Relaxed surfaces of Sr2TaO4 (I4/mmm)

Miller indices refer to the conventional cell with roughly a = 4.0 Å, c = 12.7 Å. A slab's termination, or an adsorbate's site, needn't be the most stable one. Unless it was free, the lattice is the bulk crystal's, which may come from another functional.

A (001) slab with TaO4 beyond the crystal's formula (24 O, 10 Sr and 6 Ta atoms), relaxed in r2SCAN+rVV10:
40
Lattice="3.9952 0 0 0 7.9904 0 0 0 32.1746" pbc="T T F"
Sr 1.998 1.998 7.807
O 0 0.454 7.897
O 0 3.541 7.897
Ta 0 4.008 9.688
Ta 0 7.977 9.688
O 0 5.993 9.77
O 1.998 0.047 9.861
O 1.998 3.948 9.861
O 0 1.998 10.093
Sr 1.998 5.993 11.535
Sr 1.998 1.998 11.601
O 0 4.093 11.839
O 0 7.893 11.839
O 1.998 1.998 14.082
O 1.998 5.993 14.086
Sr 0 4.022 14.185
Sr 0 7.963 14.185
O 1.998 0 16.087
O 0 1.998 16.085
Ta 1.998 1.998 16.083
O 1.998 3.995 16.087
O 0 5.993 16.09
Ta 1.998 5.993 16.091
Sr 0 0.027 17.989
Sr 0 3.968 17.989
O 1.998 1.998 18.088
O 1.998 5.993 18.092
O 0 0.097 20.335
O 0 3.898 20.335
Sr 1.998 1.998 20.64
Sr 1.998 5.993 20.573
O 0 5.993 22.082
O 1.998 4.043 22.314
O 1.998 7.943 22.314
O 0 1.998 22.405
Ta 0 0.013 22.487
Ta 0 3.982 22.487
O 0 4.449 24.277
O 0 7.536 24.277
Sr 1.998 5.993 24.367

A (001) slab (16 O, 8 Sr and 4 Ta atoms), relaxed in r2SCAN+rVV10:
28
Lattice="3.9952 0 0 0 7.9904 0 0 0 25.8478" pbc="T T F"
Sr 0.143 1.997 6.949
Sr 2.14 5.988 7.82
O 0.143 4.312 7.87
O 0.143 7.666 7.861
O 0.143 1.997 9.605
Ta 0.143 -0.001 9.762
Ta 0.143 3.993 9.771
O 2.14 4.049 9.888
O 2.14 7.936 9.871
O 0.143 5.991 10.043
Sr 2.14 1.973 11.573
Sr 2.14 6.022 11.624
O 0.143 0.138 11.798
O 0.143 3.843 11.81
O 2.14 1.862 14.05
O 2.14 6.147 14.038
Sr 0.143 3.962 14.224
Sr 0.143 0.024 14.274
O 2.14 3.997 15.806
O 0.143 2.051 15.977
O 0.143 5.938 15.96
Ta 2.14 1.997 16.087
Ta 2.14 5.995 16.076
O 2.14 0.001 16.242
O 2.14 2.321 17.987
Sr 0.143 4.002 18.025
O 2.14 5.678 17.978
Sr 2.14 -0.001 18.899
